Relaxed structures: P4/mmm Ba2Nb5O9(001) on P63/mmc Ru(10-10)

2 cells of Ba2Nb5O9(001) on 3 of Ru(10-10), with [100] along [0001]; the film is strained by +2.4% and −2.9% in the plane and +0.4% along its normal. The learned potential PET-MAD placed the film on the substrate, for up to three pairs of terminations. DFT then relaxed up to 6 Å on each side of the interface, with the rest of the substrate held and the rest of the film rigid, and the same atoms of each slab alone.

The interface (4 Ba, 10 Nb, 18 O and 30 Ru atoms), relaxed in r2SCAN+rVV10:
62
Lattice="0 4.2669 0 -8.0975 0 0 0 0 35.84" pbc="T T F"
Ru -8.097 3.196 6.771
Ru -5.397 3.196 6.771
Ru -2.698 3.196 6.771
Ru -6.746 1.063 7.432
Ru -4.047 1.063 7.432
Ru -1.348 1.063 7.432
Ru -6.749 3.199 8.956
Ru -4.05 3.199 8.956
Ru -1.35 3.199 8.956
Ru -5.399 1.065 9.726
Ru -2.699 1.065 9.726
Ru 0 1.065 9.726
Ru -5.399 3.2 11.31
Ru -2.7 3.2 11.31
Ru -0.001 3.2 11.31
Ru -6.748 1.066 12.061
Ru -4.05 1.066 12.074
Ru -1.35 1.066 12.074
Ru -6.749 3.199 13.609
Ru -4.037 3.199 13.648
Ru -1.364 3.199 13.648
Ru -5.388 1.065 14.426
Ru -0.013 1.066 14.425
Ru -2.7 1.066 14.472
Ru -8.075 3.2 15.903
Ru -5.424 3.199 15.902
Ru -2.7 3.199 15.972
Ru -6.748 1.065 16.67
Ru -4.067 1.065 16.714
Ru -1.334 1.066 16.714
Nb -4.713 3.198 18.417
Nb -0.698 3.197 18.419
O -4.653 1.065 18.827
O -0.757 1.064 18.828
O -6.755 3.197 18.918
O -2.707 3.198 18.984
O -6.753 1.064 20.848
Nb -4.726 1.065 20.927
O -2.704 1.064 20.909
Nb -0.682 1.063 20.927
Nb -6.753 3.198 20.902
Nb -2.702 3.198 20.948
Nb -4.731 3.198 22.889
Nb -0.677 3.197 22.889
O -4.734 1.064 23.041
O -0.674 1.064 23.041
O -6.753 3.198 23.067
O -2.704 3.198 23.098
Ba -6.751 1.066 24.945
Ba -2.703 1.066 24.945
O -4.73 3.195 25.091
O -0.681 3.195 25.091
O -4.726 1.063 27.091
O -0.678 1.063 27.091
O -6.753 3.198 27.078
Nb -4.728 3.199 27.069
O -2.705 3.198 27.078
Nb -0.68 3.199 27.069
Ba -6.745 1.064 28.93
Ba -2.697 1.064 28.93
O -4.733 3.191 29.05
O -0.684 3.191 29.05

The strained slab of P4/mmm Ba2Nb5O9(001) alone (4 Ba, 10 Nb and 18 O atoms), relaxed in r2SCAN+rVV10:
32
Lattice="0 4.2669 0 -8.0975 0 0 0 0 24" pbc="T T F"
O -4.729 1.059 6.937
O -0.68 1.059 6.937
O -6.753 3.192 6.914
O -2.705 3.193 6.913
Nb -4.729 3.193 7.015
Nb -0.68 3.193 7.015
Nb -4.729 1.059 8.973
Nb -0.68 1.059 8.973
Nb -6.753 3.193 8.976
Nb -2.705 3.193 8.976
O -6.753 1.059 9.054
O -2.705 1.059 9.054
Nb -4.729 3.192 11.024
Nb -0.68 3.192 11.024
O -4.729 1.059 11.129
O -0.68 1.059 11.129
O -6.753 3.192 11.117
O -2.705 3.192 11.117
Ba -6.753 1.061 13.015
Ba -2.704 1.061 13.015
O -4.731 3.19 13.16
O -0.682 3.19 13.16
O -6.755 3.192 15.148
Nb -4.73 3.193 15.139
O -2.706 3.192 15.148
Nb -0.681 3.193 15.139
O -4.728 1.057 15.161
O -0.679 1.057 15.161
Ba -6.747 1.059 17
Ba -2.698 1.059 17
O -4.734 3.185 17.12
O -0.685 3.185 17.12

The interface (4 Ba, 10 Nb, 18 O and 30 Ru atoms), relaxed in r2SCAN+rVV10:
62
Lattice="0 4.2669 0 -8.0975 0 0 0 0 35.84" pbc="T T F"
Ru -8.097 3.196 6.698
Ru -5.397 3.196 6.698
Ru -2.698 3.196 6.698
Ru -6.746 1.063 7.36
Ru -4.047 1.063 7.36
Ru -1.348 1.063 7.36
Ru -6.749 3.199 8.884
Ru -4.05 3.199 8.884
Ru -1.35 3.199 8.884
Ru -5.399 1.065 9.653
Ru -2.699 1.065 9.653
Ru 0 1.065 9.653
Ru -5.399 3.2 11.238
Ru -2.7 3.2 11.238
Ru -0.001 3.2 11.238
Ru -6.75 1.066 11.994
Ru -4.049 1.066 11.983
Ru -1.349 1.066 11.994
Ru -6.764 3.2 13.567
Ru -4.048 3.199 13.562
Ru -1.333 3.2 13.567
Ru -5.413 1.067 14.328
Ru -2.682 1.067 14.33
Ru -8.096 1.066 14.4
Ru -5.418 3.2 15.843
Ru -2.677 3.2 15.842
Ru 0 3.2 15.852
Ru -4.049 1.066 16.485
Ru -6.67 1.067 16.679
Ru -1.423 1.067 16.685
O -6.192 1.068 18.939
O -1.867 1.068 18.938
Ba -8.076 3.201 19.009
Ba -4.026 3.201 18.97
Nb -6.058 1.068 20.872
O -4.027 1.068 20.856
Nb -1.996 1.068 20.872
O -6.046 3.202 20.927
O -2.008 3.202 20.927
O -8.076 1.068 21.011
O -6.019 1.069 22.889
O -2.036 1.069 22.889
Ba -8.075 3.201 22.923
Ba -4.027 3.201 22.924
O -8.077 1.066 24.886
O -4.028 1.066 24.886
O -6.051 3.199 24.9
O -2.002 3.199 24.9
Nb -6.051 1.068 24.998
Nb -2.002 1.068 24.998
O -8.075 3.197 26.955
O -4.026 3.197 26.955
Nb -8.074 1.064 27.053
Nb -4.025 1.064 27.053
Nb -6.049 3.186 27.074
Nb -2.001 3.186 27.074
Nb -6.048 1.075 29.007
Nb -1.999 1.075 29.007
O -8.074 1.063 29.139
O -4.026 1.063 29.139
O -6.051 3.198 29.108
O -2.003 3.198 29.108

The strained slab of P4/mmm Ba2Nb5O9(001) alone (4 Ba, 10 Nb and 18 O atoms), relaxed in r2SCAN+rVV10:
32
Lattice="0 4.2669 0 -8.0975 0 0 0 0 24" pbc="T T F"
O -6.046 1.073 6.92
O -1.997 1.073 6.92
Ba -8.066 3.208 6.981
Ba -4.018 3.208 6.981
O -6.044 3.207 8.848
O -1.995 3.207 8.848
O -8.069 1.074 8.86
Nb -6.044 1.074 8.864
O -4.02 1.074 8.86
Nb -1.995 1.074 8.864
O -6.045 1.074 10.85
O -1.996 1.074 10.85
Ba -8.068 3.206 10.996
Ba -4.02 3.206 10.996
O -8.07 1.071 12.872
O -4.021 1.071 12.872
O -6.044 3.204 12.886
O -1.995 3.204 12.886
Nb -6.044 1.073 12.984
Nb -1.995 1.073 12.984
O -8.068 3.202 14.942
O -4.019 3.202 14.942
Nb -8.067 1.069 15.04
Nb -4.018 1.069 15.04
Nb -6.042 3.191 15.061
Nb -1.994 3.191 15.061
Nb -6.041 1.08 16.993
Nb -1.992 1.08 16.993
O -8.067 1.068 17.126
O -4.019 1.068 17.126
O -6.045 3.203 17.095
O -1.996 3.203 17.095
